Relaxed point defects in Lu2O2S (P-3m1)

Each is one defect in a periodic cell, named by the atoms that it adds and removes. Nearby atoms may have rearranged, and its site needn't be the most stable one. Unless it was free, the lattice is the bulk crystal's, which may come from another functional.

One O vacancy (Lu24O23S12, charge +1, atomic moments summing to 0.4 μB), loosely relaxed in r2SCAN:
59
Lattice="7.3998 0 -6.4775 -3.6999 6.4084 -6.4775 3.6999 6.4084 6.4775" pbc="T T T"
O 1.818 5.348 -8.871
O 5.563 5.332 -8.88
Lu 3.688 4.285 -8.309
Lu 1.78 7.449 -8.257
Lu 5.612 7.432 -8.256
S 1.858 3.217 -6.476
S 5.545 3.22 -6.489
S -0.025 6.419 -6.466
S 3.701 6.438 -6.522
S 7.405 6.385 -6.465
S 5.523 9.602 -6.522
Lu 7.4 2.136 -4.793
Lu 1.852 5.341 -4.654
Lu 3.699 8.546 -4.659
Lu 7.401 8.546 -4.655
Lu 3.711 2.148 -4.64
Lu -1.867 5.348 -4.641
Lu 5.565 5.337 -4.635
Lu -0.014 8.539 -4.634
Lu 5.549 11.768 -4.635
O -0.002 4.283 -4.092
O 3.719 4.284 -4.082
O 1.849 7.478 -4.091
O 5.549 7.479 -4.092
O 3.702 10.681 -4.091
O 7.382 10.691 -4.084
O 5.632 1.122 -4.005
O 7.4 4.173 -4.004
O -1.935 7.525 -4.004
O 0 2.141 -2.413
O 3.683 2.131 -2.402
O 1.86 5.337 -2.405
O 5.566 5.371 -2.393
O 9.248 5.36 -2.401
O 0.012 8.52 -2.392
O 3.698 8.546 -2.403
O 7.401 8.559 -2.406
O 1.841 11.745 -2.405
Lu 1.831 1.063 -1.845
Lu 0.015 4.266 -1.846
Lu 3.713 4.277 -1.83
Lu 7.405 4.352 -1.78
Lu 1.869 7.468 -1.829
Lu 5.549 7.504 -1.83
Lu 9.253 7.497 -1.846
Lu -0.004 10.671 -1.831
Lu 3.681 10.669 -1.83
S 1.864 3.204 -0.011
S 5.573 3.191 -0.043
S 3.705 6.399 0.002
S 7.418 6.429 0.011
S 11.089 6.399 -0.012
S 1.838 9.616 0
Lu 1.851 5.326 1.838
Lu 5.55 5.341 1.825
Lu 3.701 8.548 1.81
O 3.699 4.256 2.396
O 1.847 7.473 2.386
O 5.557 7.475 2.386

One S vacancy (Lu24O24S11, charge -2), loosely relaxed in r2SCAN:
59
Lattice="7.3998 0 -6.4775 -3.6999 6.4084 -6.4775 3.6999 6.4084 6.4775" pbc="T T T"
O 1.865 5.33 -8.887
O 5.529 5.352 -8.888
O 3.725 8.54 -8.893
Lu 3.721 4.263 -8.304
Lu 1.902 7.449 -8.311
Lu 5.565 7.462 -8.317
S 5.559 3.195 -6.483
S -0.011 6.408 -6.483
S 3.709 6.402 -6.477
S 1.854 9.599 -6.495
S 5.556 9.618 -6.48
Lu 7.388 2.12 -4.687
Lu -1.923 5.376 -4.693
Lu 5.609 5.366 -4.652
Lu 0.007 8.533 -4.664
Lu 3.692 8.533 -4.655
Lu 7.42 8.534 -4.653
Lu 5.561 11.768 -4.679
Lu 3.603 2.198 -4.596
Lu 1.831 5.212 -4.591
O 5.579 1.055 -4.105
O -0.145 4.334 -4.107
O 7.429 4.254 -4.084
O 3.815 4.351 -4.118
O -1.857 7.484 -4.103
O 1.851 7.492 -4.086
O 5.551 7.499 -4.078
O 3.722 10.673 -4.081
O 7.38 10.674 -4.094
O 3.827 2.073 -2.39
O 5.57 5.344 -2.402
O 9.26 5.322 -2.39
O 1.835 5.474 -2.382
O 7.397 8.543 -2.402
O -0.015 8.568 -2.406
O 3.704 8.56 -2.399
O 1.841 11.735 -2.386
O -0.096 2.034 -2.349
Lu 1.871 1.175 -1.885
Lu 0.094 4.205 -1.898
Lu 3.596 4.221 -1.908
Lu 7.393 4.264 -1.834
Lu 9.218 7.439 -1.809
Lu 1.849 7.528 -1.828
Lu 5.543 7.468 -1.822
Lu 0.012 10.709 -1.807
Lu 3.704 10.701 -1.826
S 1.849 3.191 0.004
S 0.013 6.408 -0.012
S 3.706 6.403 -0.004
S 7.402 6.399 -0.001
S 1.848 9.628 0.003
S 5.549 9.609 -0.018
Lu 1.865 5.348 1.818
Lu 5.553 5.284 1.818
Lu 3.811 8.595 1.907
O 3.696 4.26 2.398
O 5.569 7.335 2.372
O 1.848 7.469 2.4

One Lu vacancy (Lu23O24S12, charge -3), loosely relaxed in r2SCAN:
59
Lattice="7.3998 0 -6.4775 -3.6999 6.4084 -6.4775 3.6999 6.4084 6.4775" pbc="T T T"
O 1.894 5.275 -8.868
O 5.529 5.304 -8.86
O 3.701 8.548 -8.773
Lu 1.882 7.483 -8.404
Lu 5.53 7.502 -8.402
Lu 3.726 4.233 -8.287
S 5.515 3.198 -6.497
S 0.038 6.4 -6.522
S 3.681 6.401 -6.476
S 5.568 9.602 -6.475
Lu 3.723 2.13 -4.651
Lu 5.537 5.305 -4.666
Lu -1.853 5.364 -4.654
Lu 1.831 5.353 -4.651
Lu 3.701 8.546 -4.687
Lu 7.4 8.522 -4.651
Lu -0.023 8.573 -4.666
Lu 5.589 11.756 -4.666
O 0 4.261 -4.069
O 3.65 4.274 -4.077
O 1.851 7.493 -4.096
O 5.537 7.468 -4.096
O 7.426 10.637 -4.078
O 3.715 10.674 -4.096
O 5.31 0.915 -4.039
O 7.387 4.563 -4.035
O -1.591 7.343 -4.036
O 0 2.138 -2.389
O 3.68 2.176 -2.38
O 5.468 5.339 -2.388
O 9.294 5.341 -2.38
O 1.819 5.376 -2.407
O 3.7 8.547 -2.423
O 7.386 8.503 -2.408
O 0.038 8.617 -2.388
O 1.895 11.761 -2.405
Lu 7.389 4.247 -1.923
Lu 1.855 1.09 -1.782
Lu -0.018 4.266 -1.784
Lu 3.652 4.273 -1.808
Lu 5.537 7.45 -1.848
Lu 1.832 7.503 -1.847
Lu 9.265 7.464 -1.785
Lu 0.023 10.724 -1.807
Lu 3.732 10.686 -1.846
S 1.862 3.238 -0.016
S 5.552 3.227 0.003
S -0.007 6.442 -0.043
S 3.697 6.444 -0.002
S 7.375 6.387 -0.043
S 1.882 9.599 -0.002
S 5.523 9.593 -0.003
S 0.021 12.795 -0.017
Lu 1.834 5.325 1.826
Lu 5.569 5.353 1.829
Lu 3.701 8.545 1.844
O 3.727 4.315 2.401
O 1.861 7.481 2.408
O 5.542 7.484 2.41

One Lu vacancy (Lu23O24S12, charge -2, atomic moments summing to 0.7 μB), relaxed in r2SCAN:
59
Lattice="7.3998 0 -6.4775 -3.6999 6.4084 -6.4775 3.6999 6.4084 6.4775" pbc="T T T"
O 1.89 5.282 -8.862
O 5.526 5.299 -8.858
O 3.705 8.55 -8.756
Lu 1.883 7.488 -8.398
Lu 5.531 7.496 -8.397
Lu 3.718 4.239 -8.293
S 5.539 3.188 -6.488
S -3.688 6.407 -6.483
S 0.024 6.407 -6.522
S 3.687 6.401 -6.477
S 5.572 9.634 -6.476
Lu 1.838 5.345 -4.656
Lu 5.549 5.316 -4.664
Lu 3.695 8.54 -4.68
Lu 7.4 8.524 -4.651
Lu 3.717 2.133 -4.649
Lu -1.854 5.353 -4.642
Lu -0.021 8.553 -4.649
Lu 5.571 11.759 -4.647
O 0.001 4.265 -4.075
O 3.664 4.278 -4.085
O 1.852 7.482 -4.093
O 5.538 7.476 -4.098
O 7.416 10.641 -4.079
O 3.708 10.67 -4.094
O 5.307 0.924 -4.033
O 7.395 4.559 -4.032
O -1.607 7.34 -4.036
O 0.008 2.143 -2.391
O 3.673 2.182 -2.378
O 5.478 5.345 -2.391
O 9.303 5.348 -2.371
O 1.826 5.364 -2.408
O 3.696 8.542 -2.42
O 7.394 8.508 -2.406
O 0.034 8.608 -2.388
O 1.89 11.757 -2.407
Lu 7.397 4.248 -1.92
Lu 5.541 7.462 -1.851
Lu 1.862 1.082 -1.812
Lu -0.021 4.279 -1.805
Lu 3.669 4.285 -1.834
Lu 1.832 7.496 -1.845
Lu 9.267 7.474 -1.801
Lu 0.032 10.71 -1.826
Lu 3.733 10.681 -1.845
S 1.84 3.205 0.004
S 5.525 3.233 0.003
S -0.001 6.437 -0.042
S 3.694 6.42 -0.004
S 7.377 6.385 -0.042
S 1.874 9.612 -0.006
S 5.534 9.587 -0.005
Lu 1.833 5.337 1.838
Lu 5.563 5.344 1.828
Lu 3.705 8.548 1.839
O 3.718 4.302 2.395
O 1.864 7.488 2.405
O 5.543 7.477 2.4

One interstitial O atom (Lu24O25S12, charge -2), loosely relaxed in r2SCAN:
61
Lattice="7.3998 0 -6.4775 -3.6999 6.4084 -6.4775 3.6999 6.4084 6.4775" pbc="T T T"
O 3.704 6.407 -9.724
O 1.699 5.237 -8.82
O 5.717 5.258 -8.819
O 3.688 8.726 -8.821
Lu 3.711 4.391 -8.414
Lu 1.949 7.412 -8.413
Lu 5.444 7.422 -8.412
S 5.552 3.202 -6.48
S 0.004 6.409 -6.48
S 3.699 6.408 -6.473
S 5.551 9.615 -6.479
Lu 3.63 2.18 -4.677
Lu 1.829 5.345 -4.664
Lu 5.563 5.316 -4.666
Lu 7.402 8.456 -4.678
Lu 0.076 8.587 -4.675
Lu 3.718 8.564 -4.664
Lu 7.394 2.016 -4.548
Lu -1.946 5.406 -4.546
Lu 5.663 11.803 -4.544
O 5.385 1.148 -4.138
O 0.017 4.26 -4.08
O 3.694 4.295 -4.085
O 7.408 4.286 -4.081
O 1.877 7.473 -4.085
O 5.537 7.456 -4.086
O -1.693 7.578 -4.138
O 7.417 10.494 -4.14
O 3.683 10.674 -4.079
O 0.013 2.116 -2.396
O 3.69 2.149 -2.4
O 1.881 5.341 -2.406
O 5.54 5.364 -2.407
O 9.265 5.361 -2.396
O 3.688 8.522 -2.406
O 7.398 8.526 -2.402
O 0.019 8.551 -2.4
O 1.827 11.753 -2.395
Lu 1.876 1.065 -1.816
Lu 0.076 4.232 -1.804
Lu 3.723 4.258 -1.829
Lu 7.402 4.354 -1.805
Lu 1.828 7.468 -1.829
Lu 5.555 7.501 -1.831
Lu 9.244 7.501 -1.817
Lu 3.628 10.639 -1.805
Lu -0.014 10.662 -1.816
S 1.875 3.199 0.003
S 5.567 3.22 -0.007
S 0.012 6.386 -0.007
S 3.703 6.409 -0.002
S 7.396 6.428 0.003
S 1.839 9.597 0.004
S 5.532 9.618 -0.008
Lu 1.85 5.317 1.826
Lu 5.574 5.348 1.827
Lu 3.686 8.559 1.825
O 3.714 4.296 2.403
O 1.869 7.454 2.402
O 5.528 7.476 2.403
S 3.703 6.407 6.466

One interstitial O atom (Lu24O25S12, charge -1, atomic moments summing to 0.9 μB), loosely relaxed in r2SCAN:
61
Lattice="7.3998 0 -6.4775 -3.6999 6.4084 -6.4775 3.6999 6.4084 6.4775" pbc="T T T"
O 3.703 6.409 -9.721
O 1.77 5.296 -8.869
O 5.702 5.273 -8.832
O 3.71 8.707 -8.836
Lu 3.735 4.349 -8.374
Lu 1.932 7.461 -8.382
Lu 5.482 7.442 -8.335
S 1.848 3.228 -6.504
S 5.551 3.204 -6.48
S -3.69 6.406 -6.484
S 0.002 6.409 -6.481
S 3.697 6.411 -6.477
S 1.857 9.613 -6.479
S 5.554 9.612 -6.48
Lu 3.638 2.176 -4.672
Lu 5.549 5.32 -4.657
Lu 1.833 5.352 -4.652
Lu 7.399 8.467 -4.666
Lu 0.04 8.562 -4.666
Lu 3.72 8.558 -4.655
Lu 7.372 2.061 -4.586
Lu -1.925 5.354 -4.578
Lu 5.621 11.783 -4.626
O 5.406 1.137 -4.128
O 0.014 4.261 -4.09
O 3.687 4.291 -4.082
O 7.398 4.286 -4.089
O -1.765 7.519 -4.091
O 1.865 7.483 -4.08
O 5.54 7.456 -4.081
O 7.394 10.52 -4.125
O 3.712 10.685 -4.088
O 0.012 2.114 -2.399
O 3.694 2.147 -2.391
O 1.868 5.35 -2.397
O 5.534 5.35 -2.398
O 9.269 5.355 -2.4
O -0.006 8.538 -2.395
O 3.7 8.54 -2.401
O 7.404 8.532 -2.393
O 1.843 11.748 -2.401
Lu 1.872 1.063 -1.829
Lu 0.068 4.228 -1.809
Lu 3.705 4.264 -1.826
Lu 7.407 4.351 -1.815
Lu 1.837 7.482 -1.828
Lu 5.559 7.489 -1.828
Lu 9.249 7.491 -1.823
Lu -0.006 10.664 -1.826
Lu 3.663 10.662 -1.816
S 1.855 3.179 0.024
S 0.001 6.393 -0.008
S 3.701 6.408 -0.001
S 7.405 6.422 0.006
S 1.85 9.612 -0.001
Lu 1.849 5.32 1.826
Lu 5.572 5.341 1.824
Lu 3.691 8.553 1.824
O 3.712 4.277 2.398
O 1.867 7.459 2.396
O 5.534 7.472 2.394

One interstitial S atom (Lu24O24S13, charge -2), loosely relaxed in r2SCAN:
61
Lattice="7.3998 0 -6.4775 -3.6999 6.4084 -6.4775 3.6999 6.4084 6.4775" pbc="T T T"
S 3.702 6.41 -9.74
O 1.636 5.193 -8.83
O 5.787 5.221 -8.831
O 3.686 8.808 -8.834
Lu 3.712 4.277 -8.382
Lu 1.85 7.463 -8.383
Lu 5.54 7.482 -8.378
S 5.552 3.206 -6.497
S 0.009 6.41 -6.502
S 3.701 6.409 -6.476
S 5.553 9.608 -6.501
Lu 3.594 2.193 -4.686
Lu 5.535 5.333 -4.693
Lu 1.854 5.36 -4.692
Lu 7.408 8.422 -4.685
Lu 3.721 8.535 -4.692
Lu 0.106 8.607 -4.689
Lu 7.396 2.137 -4.619
Lu -1.839 5.349 -4.619
Lu 5.557 11.74 -4.622
O 5.312 1.177 -4.165
O -1.626 7.616 -4.168
O 7.424 10.418 -4.165
O 0.073 4.235 -4.119
O 3.69 4.301 -4.103
O 7.4 4.351 -4.119
O 1.885 7.475 -4.103
O 5.536 7.451 -4.102
O 3.637 10.64 -4.117
O 0.011 2.11 -2.413
O 3.636 2.176 -2.401
O 1.889 5.361 -2.429
O 5.518 5.363 -2.429
O 9.273 5.361 -2.414
O 3.7 8.505 -2.428
O 7.403 8.47 -2.4
O 0.064 8.582 -2.402
O 1.824 11.755 -2.414
Lu 1.852 1.057 -1.826
Lu 0.112 4.216 -1.831
Lu 3.705 4.276 -1.847
Lu 7.397 4.396 -1.832
Lu 1.852 7.475 -1.847
Lu 5.55 7.478 -1.846
Lu 9.262 7.481 -1.824
Lu 3.599 10.616 -1.829
Lu -0.007 10.687 -1.825
S 1.877 3.212 0.004
S 5.561 3.227 -0.04
S 0.02 6.388 -0.04
S 3.702 6.408 -0.024
S 7.382 6.427 0.001
S 1.846 9.586 0.002
S 5.528 9.609 -0.039
Lu 1.864 5.335 1.809
Lu 5.554 5.353 1.808
Lu 3.693 8.538 1.807
O 3.713 4.31 2.389
O 1.884 7.45 2.391
O 5.514 7.463 2.391
S 3.703 6.41 6.431

One interstitial Lu atom (Lu25O24S12, charge +3), loosely relaxed in r2SCAN:
61
Lattice="7.3998 0 -6.4775 -3.6999 6.4084 -6.4775 3.6999 6.4084 6.4775" pbc="T T T"
S 3.7 6.409 -12.938
Lu 3.708 6.408 -9.737
O 1.931 5.395 -8.866
O 5.466 5.384 -8.862
O 3.714 8.448 -8.861
Lu 3.671 4.058 -8.082
Lu 1.683 7.611 -8.089
Lu 5.756 7.558 -8.078
S 5.555 3.204 -6.48
S 0.007 6.411 -6.481
S 3.7 6.411 -6.491
S 5.549 9.612 -6.477
Lu 7.432 2.355 -4.878
Lu -1.67 5.203 -4.882
Lu 5.346 11.664 -4.877
Lu 3.719 2.118 -4.622
Lu 1.889 5.326 -4.638
Lu 5.546 5.379 -4.638
Lu -0.019 8.54 -4.62
Lu 3.673 8.519 -4.635
Lu 7.408 8.564 -4.621
O 5.634 1.03 -4.096
O 0.031 4.25 -4.087
O 3.723 4.264 -4.087
O 7.407 4.305 -4.086
O -1.921 7.425 -4.101
O 1.837 7.461 -4.086
O 5.548 7.495 -4.086
O 3.669 10.666 -4.086
O 7.398 10.769 -4.097
O -0.015 2.146 -2.393
O 3.672 2.156 -2.395
O 1.846 5.339 -2.405
O 5.556 5.335 -2.405
O 9.253 5.322 -2.392
O 7.399 8.51 -2.393
O 0.034 8.559 -2.393
O 3.704 8.552 -2.403
O 1.867 11.76 -2.394
Lu 7.393 4.249 -1.859
Lu -0.014 4.294 -1.86
Lu 3.728 10.686 -1.859
Lu 1.815 1.079 -1.842
Lu 3.694 4.307 -1.834
Lu 9.261 7.439 -1.844
Lu 1.886 7.466 -1.835
Lu 5.526 7.451 -1.834
Lu 0.029 10.707 -1.843
S 1.877 3.232 -0.024
S 5.544 3.233 0.019
S 0.039 6.398 0.021
S 3.699 6.407 -0.001
S 7.368 6.417 -0.023
S 1.863 9.576 -0.024
S 5.528 9.588 0.019
Lu 5.514 5.346 1.83
Lu 1.876 5.37 1.834
Lu 3.716 8.507 1.83
O 3.696 4.266 2.401
O 1.851 7.486 2.402
O 5.561 7.473 2.401

One interstitial Lu atom (Lu25O24S12, charge +2, atomic moments summing to 0.8 μB), loosely relaxed in r2SCAN:
61
Lattice="7.3998 0 -6.4775 -3.6999 6.4084 -6.4775 3.6999 6.4084 6.4775" pbc="T T T"
S 3.706 6.412 -12.919
Lu 3.704 6.408 -9.731
O 5.494 5.347 -8.882
O 1.903 5.375 -8.859
O 3.682 8.492 -8.878
Lu 3.685 4.06 -8.127
Lu 5.709 7.547 -8.14
Lu 1.681 7.61 -8.124
S 5.551 3.205 -6.48
S 0.005 6.409 -6.481
S 3.698 6.405 -6.514
S 5.552 9.612 -6.479
Lu 7.419 2.352 -4.835
Lu -1.668 5.205 -4.843
Lu 5.395 11.676 -4.82
Lu 3.718 2.118 -4.629
Lu 1.895 5.334 -4.65
Lu 5.543 5.378 -4.645
Lu -0.022 8.54 -4.624
Lu 3.68 8.522 -4.647
Lu 7.406 8.561 -4.633
O 5.606 1.065 -4.078
O 0.062 4.244 -4.089
O 3.718 4.269 -4.091
O 7.412 4.335 -4.085
O -1.893 7.444 -4.104
O 1.843 7.466 -4.093
O 5.543 7.489 -4.088
O 3.663 10.656 -4.083
O 7.429 10.727 -4.083
O -0.011 2.141 -2.388
O 3.643 2.163 -2.391
O 1.85 5.346 -2.41
O 5.551 5.335 -2.408
O 9.259 5.328 -2.391
O 3.704 8.545 -2.406
O 7.392 8.481 -2.394
O 0.042 8.57 -2.397
O 1.862 11.756 -2.387
Lu -0.015 4.293 -1.852
Lu 3.731 10.685 -1.857
Lu 1.811 1.072 -1.831
Lu 3.688 4.307 -1.838
Lu 7.396 4.252 -1.846
Lu 5.526 7.446 -1.831
Lu 9.263 7.44 -1.835
Lu 1.878 7.47 -1.838
Lu 0.023 10.704 -1.833
S 1.869 3.234 -0.016
S 5.536 3.234 0.012
S 0.031 6.404 0.01
S 3.701 6.408 -0.001
S 7.374 6.412 -0.013
S 1.87 9.58 -0.017
S 5.536 9.585 0.012
Lu 5.523 5.343 1.835
Lu 1.876 5.374 1.829
Lu 3.72 8.508 1.835
O 3.696 4.272 2.404
O 1.856 7.484 2.406
O 5.556 7.467 2.408

O in place of one Lu atom (Lu23O25S12, charge +1), loosely relaxed in r2SCAN:
60
Lattice="7.3998 0 -6.4775 -3.6999 6.4084 -6.4775 3.6999 6.4084 6.4775" pbc="T T T"
O 1.806 5.324 -8.859
O 5.532 5.219 -8.811
O 3.709 8.55 -8.683
Lu 3.609 4.32 -8.373
Lu 5.512 7.466 -8.353
Lu 1.869 7.522 -8.346
S 1.894 3.196 -6.472
S 3.75 6.334 -6.469
S -0.006 6.393 -6.504
S 5.604 9.698 -6.473
S 7.368 0.264 -6.296
S 5.934 3.038 -6.267
O 7.4 2.168 -5.709
Lu 1.895 5.322 -4.675
Lu 7.399 8.593 -4.666
Lu 3.68 2.113 -4.595
Lu -1.827 5.329 -4.601
Lu 5.622 5.406 -4.604
Lu 0.011 8.457 -4.612
Lu 3.699 8.549 -4.648
Lu 5.473 11.794 -4.607
O 0.036 4.257 -4.085
O 3.773 4.273 -4.113
O 1.889 7.429 -4.072
O 5.572 7.543 -4.067
O 3.647 10.67 -4.072
O 7.363 10.729 -4.101
O 5.337 0.997 -4.007
O 7.437 4.52 -4.002
O -1.667 7.322 -4.011
O 0.001 2.132 -2.365
O 1.892 5.285 -2.38
O 5.55 5.401 -2.382
O 0.044 8.517 -2.387
O 3.698 8.545 -2.385
O 7.435 8.606 -2.372
O 1.79 11.736 -2.387
O 3.598 2.213 -2.332
O 9.362 5.385 -2.336
Lu 1.86 1.034 -1.875
Lu 7.426 4.246 -1.87
Lu 0.02 4.297 -1.885
Lu 3.79 4.328 -1.898
Lu 9.224 7.477 -1.873
Lu 0.008 10.583 -1.899
Lu 1.869 7.449 -1.821
Lu 5.569 7.511 -1.812
Lu 3.672 10.678 -1.82
S 5.464 3.203 0.004
S 0.017 6.415 -0.026
S 3.669 6.377 0.001
S 7.392 6.424 -0.025
S 1.833 9.653 0.002
S 1.49 2.98 0.209
Lu 5.519 5.31 1.8
Lu 3.703 8.542 1.82
Lu 1.842 5.374 1.883
O 3.666 4.214 2.359
O 5.522 7.449 2.398
O 1.847 7.514 2.398

O in place of one Lu atom (Lu23O25S12, charge -3), loosely relaxed in r2SCAN:
60
Lattice="7.3998 0 -6.4775 -3.6999 6.4084 -6.4775 3.6999 6.4084 6.4775" pbc="T T T"
O 1.846 5.2 -8.894
O 5.559 5.246 -8.87
O 3.696 7.887 -8.666
Lu 1.683 7.357 -8.386
Lu 5.719 7.42 -8.417
Lu 3.724 4.24 -8.301
S 5.537 9.588 -6.578
S 5.522 3.205 -6.482
S 3.652 6.337 -6.46
S -0.009 6.354 -6.543
Lu 3.697 8.531 -4.759
Lu 3.693 2.126 -4.67
Lu -1.849 5.326 -4.666
Lu 1.83 5.339 -4.67
Lu 5.484 5.343 -4.695
Lu 7.403 8.524 -4.682
Lu 0.012 8.58 -4.708
Lu 5.569 11.727 -4.699
O 3.691 10.648 -4.153
O 0.011 4.245 -4.089
O 3.64 4.252 -4.081
O 1.865 7.482 -4.144
O 5.532 7.507 -4.144
O 7.408 10.634 -4.102
O 5.206 0.848 -4.027
O 7.392 4.89 -4.042
O -1.45 7.265 -4.042
O 7.508 2.642 -3.114
O 3.7 8.538 -2.471
O 0.003 2.141 -2.405
O 3.601 2.169 -2.396
O 1.824 5.371 -2.43
O 5.42 5.388 -2.413
O 9.348 5.411 -2.404
O 7.39 8.513 -2.434
O 0.116 8.644 -2.437
O 1.891 11.761 -2.44
Lu 7.399 4.428 -1.963
Lu 1.864 7.495 -1.888
Lu 5.532 7.481 -1.885
Lu 3.694 10.645 -1.884
Lu 1.814 1.076 -1.795
Lu 0.006 4.249 -1.793
Lu 3.646 4.264 -1.827
Lu 9.273 7.507 -1.799
Lu 0.028 10.732 -1.839
S 5.583 3.201 -0.109
S 7.37 6.425 -0.068
S 0.032 6.45 -0.092
S 1.863 3.241 -0.001
S 3.711 6.447 -0.033
S 1.873 9.597 -0.03
S 5.515 9.589 -0.029
S 0.018 12.793 -0.007
Lu 1.887 5.381 1.789
Lu 5.575 5.353 1.788
Lu 3.708 8.552 1.809
O 3.747 4.318 2.359
O 1.871 7.528 2.379
O 5.518 7.467 2.383

O in place of one Lu atom (Lu23O25S12, charge -2, atomic moments summing to 0.7 μB), loosely relaxed in r2SCAN:
60
Lattice="7.3998 0 -6.4775 -3.6999 6.4084 -6.4775 3.6999 6.4084 6.4775" pbc="T T T"
O 1.837 5.277 -8.827
O 5.463 5.314 -8.848
O 3.646 8.532 -8.715
Lu 3.67 4.246 -8.265
Lu 1.82 7.471 -8.348
Lu 5.477 7.48 -8.33
S 5.484 3.198 -6.476
S -0.019 6.414 -6.473
S 5.526 9.592 -6.451
S 7.383 12.773 -6.468
S 3.655 6.383 -6.438
Lu 5.567 5.286 -4.673
Lu 3.681 2.11 -4.621
Lu 1.834 5.3 -4.627
Lu -1.906 5.382 -4.639
Lu 3.707 8.511 -4.629
Lu 7.35 8.554 -4.632
Lu 5.534 11.762 -4.634
Lu 0.078 8.433 -4.461
O -0.037 4.273 -4.068
O 3.678 4.262 -4.066
O 5.531 7.446 -4.068
O 3.679 10.642 -4.062
O 7.369 10.656 -4.057
O 5.259 0.922 -3.981
O 7.421 4.499 -4.025
O -1.635 7.365 -3.977
O 1.916 7.391 -3.989
O -0.1 2.087 -2.462
O 5.504 5.324 -2.387
O 3.697 8.528 -2.368
O 7.342 8.525 -2.375
O 1.843 11.709 -2.39
O 3.582 2.193 -2.307
O 1.812 5.268 -2.328
O 9.275 5.36 -2.315
O 0.054 8.553 -2.28
Lu 7.388 4.222 -1.893
Lu 3.712 4.301 -1.855
Lu 1.767 1.024 -1.833
Lu -0.11 4.241 -1.844
Lu 5.537 7.447 -1.811
Lu 3.692 10.667 -1.806
Lu 1.856 7.435 -1.742
Lu 9.21 7.489 -1.735
Lu -0.008 10.688 -1.749
O 1.215 2.863 -0.59
S 5.479 3.198 0.049
S 0 6.369 -0.007
S 3.704 6.426 0.031
S 7.339 6.364 -0.006
S 1.842 9.6 0.029
S 5.504 9.596 0.034
S 2.3 3.402 0.4
Lu 3.653 8.547 1.829
Lu 5.542 5.314 1.852
Lu 1.82 5.444 1.973
O 3.687 4.26 2.437
O 5.503 7.449 2.415
O 1.781 7.531 2.431

O in place of one Lu atom (Lu23O25S12, charge -4, atomic moments summing to 0.9 μB), relaxed in r2SCAN:
60
Lattice="7.3998 0 -6.4775 -3.6999 6.4084 -6.4775 3.6999 6.4084 6.4775" pbc="T T T"
O 1.933 5.232 -8.889
O 5.568 5.267 -8.879
O 3.85 8.473 -8.809
Lu 1.907 7.569 -8.514
Lu 5.636 7.439 -8.402
Lu 3.756 4.221 -8.305
S 0.063 6.39 -6.554
S 5.537 3.183 -6.527
S 3.714 6.378 -6.503
S 1.88 9.615 -6.496
S 5.599 9.562 -6.519
Lu -1.817 5.33 -4.675
Lu 1.819 5.36 -4.677
Lu 3.738 8.506 -4.718
Lu 7.433 8.478 -4.677
Lu 0.025 8.561 -4.697
Lu 5.609 11.641 -4.703
Lu 3.816 2.153 -4.614
Lu 5.541 5.215 -4.62
O 5.236 0.736 -4.081
O 0.026 4.238 -4.082
O 3.571 4.304 -4.094
O 7.486 4.736 -4.075
O 1.887 7.48 -4.116
O 5.569 7.47 -4.126
O 3.734 10.627 -4.122
O 7.473 10.595 -4.104
O -1.508 7.296 -4.049
O 5.611 3.151 -3.268
O 0.02 2.119 -2.397
O 3.566 2.116 -2.36
O 9.351 5.319 -2.401
O 1.833 5.364 -2.411
O 5.434 5.465 -2.376
O 3.721 8.544 -2.442
O 7.433 8.495 -2.432
O 0.092 8.601 -2.416
O 1.926 11.732 -2.427
Lu 7.32 4.197 -2.033
Lu 3.707 4.234 -1.854
Lu 1.877 7.479 -1.863
Lu 5.57 7.498 -1.858
Lu 3.774 10.681 -1.869
Lu 1.835 1.04 -1.791
Lu 0.021 4.244 -1.789
Lu 9.281 7.429 -1.801
Lu 0.052 10.696 -1.833
S 7.401 6.348 -0.096
S 0.041 6.429 -0.075
S 1.902 3.237 -0.011
S 3.737 6.442 -0.018
S 1.918 9.585 -0.023
S 5.562 9.591 -0.01
S 0.039 12.743 -0.015
Lu 5.625 5.346 1.797
Lu 1.941 5.357 1.793
Lu 3.754 8.53 1.829
O 3.79 4.293 2.374
O 1.909 7.487 2.391
O 5.565 7.456 2.38

S in place of one Lu atom (Lu23O24S13, charge +1), loosely relaxed in r2SCAN:
60
Lattice="7.3998 0 -6.4775 -3.6999 6.4084 -6.4775 3.6999 6.4084 6.4775" pbc="T T T"
O 1.841 5.35 -8.872
O 5.528 5.287 -8.835
O 3.682 8.546 -8.733
Lu 3.639 4.326 -8.372
Lu 5.518 7.494 -8.352
Lu 1.826 7.52 -8.347
S 1.901 3.209 -6.479
S 0.002 6.426 -6.502
S 3.715 6.386 -6.465
S 5.573 9.619 -6.458
S 5.74 3.114 -6.334
S 7.386 2.657 -5.091
Lu -1.871 5.397 -4.669
Lu 1.858 5.361 -4.678
Lu 5.514 5.448 -4.686
Lu 7.429 8.589 -4.657
Lu 5.536 11.827 -4.653
Lu 3.63 2.135 -4.578
Lu 0.027 8.508 -4.576
Lu 3.713 8.571 -4.642
O 7.397 4.034 -4.247
O 0.008 4.305 -4.107
O 3.743 4.318 -4.107
O 1.886 7.467 -4.056
O 5.582 7.525 -4.068
O 3.702 10.686 -4.083
O 7.381 10.71 -4.094
O 5.325 1.046 -4.014
O -1.692 7.406 -4.023
O 5.67 5.341 -2.479
O 9.151 5.29 -2.475
O -0.022 2.178 -2.383
O 1.883 5.314 -2.381
O 3.731 8.544 -2.387
O 0.045 8.562 -2.351
O 7.471 8.589 -2.368
O 1.84 11.721 -2.406
O 3.561 2.246 -2.315
Lu 0 4.318 -1.917
Lu 3.793 4.352 -1.909
Lu 9.258 7.414 -1.851
Lu 1.803 1.015 -1.829
Lu 1.877 7.487 -1.809
Lu 5.605 7.504 -1.824
Lu -0.016 10.678 -1.821
Lu 3.702 10.689 -1.828
Lu 7.404 4.184 -1.711
S 5.475 3.222 0.015
S 0.022 6.365 0.033
S 3.716 6.389 -0.021
S 7.387 6.425 -0.011
S 11.07 6.416 -0.043
S 1.865 9.611 0.006
S 1.637 3.09 0.15
Lu 5.558 5.326 1.827
Lu 1.921 5.394 1.809
Lu 3.705 8.578 1.819
O 3.683 4.279 2.391
O 1.886 7.475 2.392
O 5.502 7.456 2.415
